Relaxed structures from a DFT study of GaCl3 adsorbed on bare Co(0001)

They can include metastable forms and reference structures, such as a clean host or a free molecule. Learned potentials proposed many of the starting structures, and made any amorphous part.

A slab (Cl3Co64Ga, net moment 115.5 μB), relaxed in r2SCAN+rVV10 with the first 32 atoms held:
68
Lattice="9.8533 0 0 -4.9267 8.5332 0 0 0 27" pbc="T T F"
Co 0 1.422 5
Co 2.463 1.422 5
Co 4.927 1.422 5
Co 7.39 1.422 5
Co -1.232 3.555 5
Co 1.232 3.555 5
Co 3.695 3.555 5
Co 6.158 3.555 5
Co -2.463 5.689 5
Co 0 5.689 5
Co 2.463 5.689 5
Co 4.927 5.689 5
Co -3.695 7.822 5
Co -1.232 7.822 5
Co 1.232 7.822 5
Co 3.695 7.822 5
Co 1.232 0.711 7.001
Co 3.695 0.711 7.001
Co 6.158 0.711 7.001
Co 8.622 0.711 7.001
Co 0 2.844 7.001
Co 2.463 2.844 7.001
Co 4.927 2.844 7.001
Co 7.39 2.844 7.001
Co -1.232 4.978 7.001
Co 1.232 4.978 7.001
Co 3.695 4.978 7.001
Co 6.158 4.978 7.001
Co -2.463 7.111 7.001
Co 0 7.111 7.001
Co 2.463 7.111 7.001
Co 4.927 7.111 7.001
Co -0.06 1.401 9.013
Co -1.299 3.619 9.018
Co 1.242 3.579 9.012
Co 6.107 3.574 9.049
Co 2.429 5.724 9.049
Co 4.888 5.711 9.044
Co -3.724 7.834 9.049
Co 4.895 1.443 9.053
Co 7.375 1.434 9.087
Co 2.422 1.469 9.088
Co 3.647 3.571 9.107
Co -2.491 5.705 9.105
Co -0.059 5.697 9.089
Co 1.189 7.839 9.052
Co -1.272 7.85 9.053
Co 3.655 7.855 9.107
Co -0.033 2.864 10.783
Co 1.189 0.728 10.954
Co 3.666 0.725 10.978
Co 6.123 0.729 10.978
Co 4.897 2.859 10.987
Co 7.361 2.871 10.955
Co 1.204 4.985 10.954
Co 3.665 5.006 10.985
Co 6.116 4.994 10.983
Co -2.494 7.133 10.987
Co -0.031 7.134 10.978
Co 2.425 7.127 10.987
Co 4.902 7.122 10.983
Co 8.602 0.753 11.177
Co 2.407 2.859 11.177
Co -1.25 4.976 11.177
Ga 0.017 2.829 13.034
Cl 8.718 0.995 13.708
Cl 2.173 2.762 13.718
Cl -1.022 4.736 13.698

A slab (Cl3Co64Ga, net moment 115.7 μB), relaxed in r2SCAN+rVV10 with the first 32 atoms held:
68
Lattice="9.8533 0 0 -4.9267 8.5332 0 0 0 27" pbc="T T F"
Co 0 1.422 5
Co 2.463 1.422 5
Co 4.927 1.422 5
Co 7.39 1.422 5
Co -1.232 3.555 5
Co 1.232 3.555 5
Co 3.695 3.555 5
Co 6.158 3.555 5
Co -2.463 5.689 5
Co 0 5.689 5
Co 2.463 5.689 5
Co 4.927 5.689 5
Co -3.695 7.822 5
Co -1.232 7.822 5
Co 1.232 7.822 5
Co 3.695 7.822 5
Co 1.232 0.711 7.001
Co 3.695 0.711 7.001
Co 6.158 0.711 7.001
Co 8.622 0.711 7.001
Co 0 2.844 7.001
Co 2.463 2.844 7.001
Co 4.927 2.844 7.001
Co 7.39 2.844 7.001
Co -1.232 4.978 7.001
Co 1.232 4.978 7.001
Co 3.695 4.978 7.001
Co 6.158 4.978 7.001
Co -2.463 7.111 7.001
Co 0 7.111 7.001
Co 2.463 7.111 7.001
Co 4.927 7.111 7.001
Co 1.196 3.585 9.049
Co 3.672 3.575 9.036
Co -0.03 1.429 9.083
Co 2.416 1.435 9.057
Co 4.899 1.44 9.062
Co 7.357 1.444 9.105
Co -1.281 3.569 9.055
Co 6.135 3.576 9.062
Co -2.498 5.727 9.059
Co -0.027 5.705 9.051
Co 2.421 5.708 9.059
Co 4.886 5.725 9.054
Co -3.727 7.849 9.125
Co -1.274 7.839 9.058
Co 1.198 7.855 9.051
Co 3.664 7.852 9.073
Co 3.674 0.743 10.96
Co 6.083 0.693 11.041
Co 8.604 0.723 11.049
Co -0.036 2.892 10.964
Co 2.47 2.879 10.967
Co 4.873 2.881 10.964
Co -1.256 4.987 10.959
Co 1.19 4.974 11.038
Co 3.662 4.991 10.974
Co 6.126 4.984 10.953
Co -0.032 7.115 10.954
Co 2.428 7.093 10.954
Co 4.859 7.108 11.04
Co 1.206 0.799 11.138
Co 7.359 2.905 11.065
Co -2.456 7.112 11.056
Cl 7.306 1.407 12.872
Ga 1.271 2.696 12.945
Cl -3.736 7.725 12.889
Cl 1.18 2.668 15.058

A slab (Cl3Co64Ga, net moment 115.6 μB), relaxed in r2SCAN+rVV10 with the first 32 atoms held:
68
Lattice="9.8533 0 0 -4.9267 8.5332 0 0 0 27" pbc="T T F"
Co 0 1.422 5
Co 2.463 1.422 5
Co 4.927 1.422 5
Co 7.39 1.422 5
Co -1.232 3.555 5
Co 1.232 3.555 5
Co 3.695 3.555 5
Co 6.158 3.555 5
Co -2.463 5.689 5
Co 0 5.689 5
Co 2.463 5.689 5
Co 4.927 5.689 5
Co -3.695 7.822 5
Co -1.232 7.822 5
Co 1.232 7.822 5
Co 3.695 7.822 5
Co 1.232 0.711 7.001
Co 3.695 0.711 7.001
Co 6.158 0.711 7.001
Co 8.622 0.711 7.001
Co 0 2.844 7.001
Co 2.463 2.844 7.001
Co 4.927 2.844 7.001
Co 7.39 2.844 7.001
Co -1.232 4.978 7.001
Co 1.232 4.978 7.001
Co 3.695 4.978 7.001
Co 6.158 4.978 7.001
Co -2.463 7.111 7.001
Co 0 7.111 7.001
Co 2.463 7.111 7.001
Co 4.927 7.111 7.001
Co -0.036 1.435 9.044
Co -1.261 3.572 9.032
Co 6.123 3.585 9.049
Co -2.502 5.709 9.047
Co -3.733 7.842 9.039
Co 2.428 1.449 9.057
Co 4.891 1.435 9.05
Co 7.342 1.437 9.062
Co 1.2 3.575 9.092
Co 3.651 3.574 9.081
Co -0.014 5.718 9.077
Co 2.428 5.712 9.101
Co 4.886 5.693 9.065
Co -1.252 7.828 9.067
Co 1.187 7.838 9.121
Co 3.647 7.83 9.055
Co 4.936 2.85 10.948
Co 1.207 0.719 10.972
Co 3.64 0.727 10.959
Co 8.614 0.736 10.959
Co 6.12 0.77 11.043
Co -0.069 2.846 10.968
Co 7.365 2.874 10.966
Co -1.259 4.956 10.965
Co 3.678 5.002 11.05
Co 6.144 5.009 11.007
Co -2.525 7.146 10.984
Co 2.471 7.148 11.045
Co 4.907 7.124 10.962
Co 2.442 2.846 11.054
Co 1.18 4.962 11.06
Co -0.083 7.098 11.145
Cl 2.463 4.273 12.892
Ga -1.66 6.132 12.942
Cl 1.309 7.92 12.901
Cl -1.666 6.113 15.059

A slab (Cl3Co64Ga, net moment 115.8 μB), relaxed in r2SCAN+rVV10 with the first 32 atoms held:
68
Lattice="9.8533 0 0 -4.9267 8.5332 0 0 0 27" pbc="T T F"
Co 0 1.422 5
Co 2.463 1.422 5
Co 4.927 1.422 5
Co 7.39 1.422 5
Co -1.232 3.555 5
Co 1.232 3.555 5
Co 3.695 3.555 5
Co 6.158 3.555 5
Co -2.463 5.689 5
Co 0 5.689 5
Co 2.463 5.689 5
Co 4.927 5.689 5
Co -3.695 7.822 5
Co -1.232 7.822 5
Co 1.232 7.822 5
Co 3.695 7.822 5
Co 1.232 0.711 7.001
Co 3.695 0.711 7.001
Co 6.158 0.711 7.001
Co 8.622 0.711 7.001
Co 0 2.844 7.001
Co 2.463 2.844 7.001
Co 4.927 2.844 7.001
Co 7.39 2.844 7.001
Co -1.232 4.978 7.001
Co 1.232 4.978 7.001
Co 3.695 4.978 7.001
Co 6.158 4.978 7.001
Co -2.463 7.111 7.001
Co 0 7.111 7.001
Co 2.463 7.111 7.001
Co 4.927 7.111 7.001
Co 3.666 3.572 9.05
Co -0.032 5.708 9.045
Co -0.036 1.436 9.076
Co 2.421 1.439 9.059
Co 4.902 1.439 9.066
Co 7.358 1.442 9.1
Co -1.276 3.566 9.062
Co 1.196 3.578 9.056
Co 6.132 3.569 9.066
Co -2.5 5.719 9.06
Co 2.427 5.709 9.056
Co 4.893 5.719 9.058
Co -3.727 7.841 9.094
Co -1.276 7.84 9.06
Co 3.666 7.847 9.076
Co 1.201 7.856 9.062
Co 3.678 0.745 10.96
Co 8.607 0.72 11.027
Co 1.21 0.781 11.044
Co 2.433 2.845 11.008
Co 0 2.888 10.975
Co 4.858 2.885 10.983
Co -1.254 4.999 10.961
Co 1.177 5.01 11.017
Co 3.682 5.005 11.003
Co 6.121 4.977 10.96
Co -0.029 7.121 10.961
Co 2.426 7.09 10.975
Co 4.857 7.097 11.044
Co 6.087 0.7 11.051
Co 7.364 2.912 11.051
Co -2.454 7.107 11.054
Cl 7.374 1.432 12.861
Ga 2.43 4.295 12.931
Cl -3.734 7.845 12.854
Cl 2.464 4.296 15.048

A slab (Cl3Co64Ga, net moment 115.7 μB), relaxed in r2SCAN+rVV10 with the first 32 atoms held:
68
Lattice="9.8533 0 0 -4.9267 8.5332 0 0 0 27" pbc="T T F"
Co 0 1.422 5
Co 2.463 1.422 5
Co 4.927 1.422 5
Co 7.39 1.422 5
Co -1.232 3.555 5
Co 1.232 3.555 5
Co 3.695 3.555 5
Co 6.158 3.555 5
Co -2.463 5.689 5
Co 0 5.689 5
Co 2.463 5.689 5
Co 4.927 5.689 5
Co -3.695 7.822 5
Co -1.232 7.822 5
Co 1.232 7.822 5
Co 3.695 7.822 5
Co 1.232 0.711 7.001
Co 3.695 0.711 7.001
Co 6.158 0.711 7.001
Co 8.622 0.711 7.001
Co 0 2.844 7.001
Co 2.463 2.844 7.001
Co 4.927 2.844 7.001
Co 7.39 2.844 7.001
Co -1.232 4.978 7.001
Co 1.232 4.978 7.001
Co 3.695 4.978 7.001
Co 6.158 4.978 7.001
Co -2.463 7.111 7.001
Co 0 7.111 7.001
Co 2.463 7.111 7.001
Co 4.927 7.111 7.001
Co -2.497 5.711 9.033
Co -0.036 5.719 9.049
Co 2.424 5.711 9.033
Co 2.424 1.44 9.07
Co 7.356 1.438 9.071
Co -0.036 1.45 9.088
Co 4.89 1.455 9.116
Co -1.263 3.573 9.063
Co 1.19 3.573 9.063
Co 3.672 3.567 9.068
Co 6.112 3.567 9.07
Co 4.89 5.72 9.052
Co -3.74 7.853 9.069
Co -1.268 7.857 9.059
Co 1.194 7.859 9.061
Co 3.666 7.853 9.072
Co 1.239 0.698 11.038
Co 3.631 0.709 11.039
Co 6.159 0.708 11.044
Co 8.553 0.702 11.038
Co -0.032 2.901 11.041
Co 2.438 2.89 10.962
Co 7.353 2.888 10.963
Co -1.272 5.002 10.969
Co 1.209 5.002 10.971
Co 3.624 5.015 10.979
Co 6.167 5.014 10.982
Co -2.497 7.113 10.962
Co -0.03 7.105 10.964
Co 2.434 7.115 10.962
Co 4.896 7.084 11.009
Co 4.894 2.921 11.157
Cl 4.892 1.298 12.896
Cl -0.021 1.43 12.854
Ga 4.888 4.79 12.943
Cl 4.897 4.793 15.059

A slab (Cl3Co64Ga, net moment 103.6 μB), relaxed in rev-vdW-DF2 with the first 32 atoms held:
68
Lattice="9.8918 0 0 -4.9459 8.5665 0 0 0 27.1053" pbc="T T F"
Co 0 1.428 5.019
Co 2.473 1.428 5.019
Co 4.946 1.428 5.019
Co 7.419 1.428 5.019
Co -1.237 3.569 5.019
Co 1.237 3.569 5.019
Co 3.709 3.569 5.019
Co 6.182 3.569 5.019
Co -2.473 5.711 5.019
Co 0 5.711 5.019
Co 2.473 5.711 5.019
Co 4.946 5.711 5.019
Co -3.709 7.853 5.019
Co -1.237 7.853 5.019
Co 1.237 7.853 5.019
Co 3.709 7.853 5.019
Co 1.237 0.714 7.028
Co 3.709 0.714 7.028
Co 6.182 0.714 7.028
Co 8.656 0.714 7.028
Co 0 2.855 7.028
Co 2.473 2.855 7.028
Co 4.946 2.855 7.028
Co 7.419 2.855 7.028
Co -1.237 4.997 7.028
Co 1.237 4.997 7.028
Co 3.709 4.997 7.028
Co 6.182 4.997 7.028
Co -2.473 7.139 7.028
Co 0 7.139 7.028
Co 2.473 7.139 7.028
Co 4.946 7.139 7.028
Co -0.007 1.385 9.024
Co -1.252 3.597 9.024
Co 1.285 3.571 9.025
Co 2.482 1.441 9.086
Co 4.957 1.423 9.069
Co 7.443 1.414 9.087
Co 3.709 3.555 9.097
Co 6.18 3.562 9.065
Co -2.452 5.703 9.099
Co -0.007 5.696 9.086
Co 2.485 5.717 9.064
Co 4.955 5.706 9.064
Co -3.695 7.839 9.065
Co -1.23 7.85 9.068
Co 1.244 7.846 9.069
Co 3.715 7.86 9.098
Co 0.005 2.851 10.807
Co 1.237 0.706 10.984
Co 3.718 0.705 11.008
Co 6.18 0.712 11.011
Co 4.957 2.849 11.012
Co 7.422 2.861 10.984
Co 1.249 4.994 10.986
Co 3.72 5.005 11.008
Co 6.173 4.994 11.009
Co -2.468 7.143 11.012
Co 0.008 7.141 11.007
Co 2.473 7.134 11.01
Co 4.96 7.124 11.011
Co 8.667 0.72 11.146
Co 2.466 2.856 11.145
Co -1.228 4.984 11.146
Ga 0.003 2.85 13.056
Cl -1.128 4.778 13.647
Cl 8.795 0.922 13.669
Cl 2.229 2.873 13.662

A slab (Cl3Co64Ga, net moment 105.6 μB), relaxed in vdW-DF2 with the first 32 atoms held:
68
Lattice="10.2031 0 0 -5.1016 8.8362 0 0 0 27.9585" pbc="T T F"
Co 0 1.472 5.178
Co 2.55 1.472 5.178
Co 5.102 1.472 5.178
Co 7.652 1.472 5.178
Co -1.276 3.681 5.178
Co 1.276 3.681 5.178
Co 3.826 3.681 5.178
Co 6.377 3.681 5.178
Co -2.55 5.891 5.178
Co 0 5.891 5.178
Co 2.55 5.891 5.178
Co 5.102 5.891 5.178
Co -3.826 8.1 5.178
Co -1.276 8.1 5.178
Co 1.276 8.1 5.178
Co 3.826 8.1 5.178
Co 1.276 0.736 7.249
Co 3.826 0.736 7.249
Co 6.377 0.736 7.249
Co 8.928 0.736 7.249
Co 0 2.945 7.249
Co 2.55 2.945 7.249
Co 5.102 2.945 7.249
Co 7.652 2.945 7.249
Co -1.276 5.155 7.249
Co 1.276 5.155 7.249
Co 3.826 5.155 7.249
Co 6.377 5.155 7.249
Co -2.55 7.363 7.249
Co 0 7.363 7.249
Co 2.55 7.363 7.249
Co 5.102 7.363 7.249
Co 7.665 1.469 9.329
Co 6.386 3.679 9.331
Co -2.534 5.881 9.35
Co 5.114 5.887 9.329
Co -3.817 8.107 9.35
Co -1.266 8.104 9.346
Co 1.292 8.094 9.34
Co 0.022 1.474 9.363
Co 2.558 1.463 9.395
Co 5.103 1.46 9.365
Co -1.257 3.681 9.377
Co 1.293 3.674 9.391
Co 3.825 3.675 9.353
Co 0.008 5.874 9.376
Co 2.55 5.882 9.352
Co 3.838 8.091 9.354
Co 6.396 0.728 11.345
Co 8.91 0.748 11.35
Co 7.627 2.913 11.323
Co 5.141 2.96 11.328
Co 3.841 5.158 11.335
Co 6.37 5.152 11.333
Co -2.549 7.329 11.319
Co 0.024 7.392 11.317
Co 1.234 0.7 11.428
Co 3.879 0.696 11.416
Co -0.033 2.928 11.393
Co 2.596 2.965 11.396
Co -1.301 5.172 11.413
Co 1.312 5.174 11.41
Co 5.125 7.328 11.353
Co 2.553 7.361 11.381
Cl 2.608 1.458 13.329
Cl -0.016 4.435 13.329
Ga 3.962 8.149 13.383
Cl 4.089 8.18 15.576

A slab (Cl3Co64Ga, net moment 103.5 μB), relaxed in rev-vdW-DF2 with the first 32 atoms held:
68
Lattice="9.8918 0 0 -4.9459 8.5665 0 0 0 27.1053" pbc="T T F"
Co 0 1.428 5.019
Co 2.473 1.428 5.019
Co 4.946 1.428 5.019
Co 7.419 1.428 5.019
Co -1.237 3.569 5.019
Co 1.237 3.569 5.019
Co 3.709 3.569 5.019
Co 6.182 3.569 5.019
Co -2.473 5.711 5.019
Co 0 5.711 5.019
Co 2.473 5.711 5.019
Co 4.946 5.711 5.019
Co -3.709 7.853 5.019
Co -1.237 7.853 5.019
Co 1.237 7.853 5.019
Co 3.709 7.853 5.019
Co 1.237 0.714 7.028
Co 3.709 0.714 7.028
Co 6.182 0.714 7.028
Co 8.656 0.714 7.028
Co 0 2.855 7.028
Co 2.473 2.855 7.028
Co 4.946 2.855 7.028
Co 7.419 2.855 7.028
Co -1.237 4.997 7.028
Co 1.237 4.997 7.028
Co 3.709 4.997 7.028
Co 6.182 4.997 7.028
Co -2.473 7.139 7.028
Co 0 7.139 7.028
Co 2.473 7.139 7.028
Co 4.946 7.139 7.028
Co 3.719 3.564 9.047
Co 0.006 1.416 9.075
Co 2.471 1.421 9.059
Co 4.959 1.421 9.067
Co 7.424 1.424 9.089
Co -1.24 3.558 9.066
Co 1.24 3.566 9.051
Co 6.194 3.561 9.067
Co -2.466 5.716 9.068
Co 0.007 5.707 9.052
Co 2.477 5.709 9.052
Co 4.95 5.715 9.06
Co -3.703 7.848 9.091
Co -1.237 7.844 9.068
Co 1.244 7.861 9.066
Co 3.722 7.852 9.075
Co 3.728 0.726 10.985
Co 8.66 0.711 11.031
Co 2.479 2.838 11.001
Co 0.037 2.877 10.995
Co 4.912 2.875 10.998
Co -1.223 4.995 10.994
Co 1.217 5.008 11.012
Co 3.726 4.999 11.004
Co 6.181 4.974 10.985
Co 0.008 7.128 10.994
Co 2.472 7.096 10.995
Co 1.245 0.745 11.054
Co 6.152 0.691 11.056
Co 7.423 2.893 11.056
Co -2.432 7.114 11.064
Co 4.922 7.115 11.054
Cl 7.419 1.427 12.867
Ga 2.447 4.29 12.95
Cl -3.7 7.846 12.868
Cl 2.51 4.228 15.091

A slab (Cl3Co64Ga, net moment 105.8 μB), relaxed in vdW-DF2 with the first 32 atoms held:
68
Lattice="10.2031 0 0 -5.1016 8.8362 0 0 0 27.9585" pbc="T T F"
Co 0 1.472 5.178
Co 2.55 1.472 5.178
Co 5.102 1.472 5.178
Co 7.652 1.472 5.178
Co -1.276 3.681 5.178
Co 1.276 3.681 5.178
Co 3.826 3.681 5.178
Co 6.377 3.681 5.178
Co -2.55 5.891 5.178
Co 0 5.891 5.178
Co 2.55 5.891 5.178
Co 5.102 5.891 5.178
Co -3.826 8.1 5.178
Co -1.276 8.1 5.178
Co 1.276 8.1 5.178
Co 3.826 8.1 5.178
Co 1.276 0.736 7.249
Co 3.826 0.736 7.249
Co 6.377 0.736 7.249
Co 8.928 0.736 7.249
Co 0 2.945 7.249
Co 2.55 2.945 7.249
Co 5.102 2.945 7.249
Co 7.652 2.945 7.249
Co -1.276 5.155 7.249
Co 1.276 5.155 7.249
Co 3.826 5.155 7.249
Co 6.377 5.155 7.249
Co -2.55 7.363 7.249
Co 0 7.363 7.249
Co 2.55 7.363 7.249
Co 5.102 7.363 7.249
Co 1.284 3.681 9.344
Co 3.835 3.677 9.337
Co 0.012 5.885 9.338
Co 2.556 5.885 9.343
Co 0.007 1.457 9.368
Co 2.548 1.47 9.354
Co 5.12 1.465 9.354
Co 7.659 1.47 9.387
Co -1.281 3.669 9.351
Co 6.393 3.671 9.354
Co -2.543 5.901 9.358
Co 5.105 5.897 9.351
Co -3.816 8.095 9.39
Co -1.28 8.09 9.358
Co 1.285 8.113 9.352
Co 3.844 8.102 9.368
Co 3.85 0.754 11.322
Co 0.038 2.972 11.324
Co 5.064 2.968 11.329
Co 6.375 5.126 11.322
Co -1.262 5.155 11.333
Co 2.548 7.318 11.325
Co 0.007 7.353 11.333
Co 6.334 0.704 11.411
Co 8.934 0.733 11.38
Co 1.284 0.786 11.408
Co 2.558 2.93 11.374
Co 7.659 3 11.411
Co 1.251 5.169 11.38
Co 3.847 5.159 11.367
Co -2.495 7.333 11.425
Co 5.064 7.334 11.407
Cl 7.65 1.475 13.319
Cl -3.819 8.097 13.321
Ga 2.526 4.448 13.387
Cl 2.587 4.472 15.582
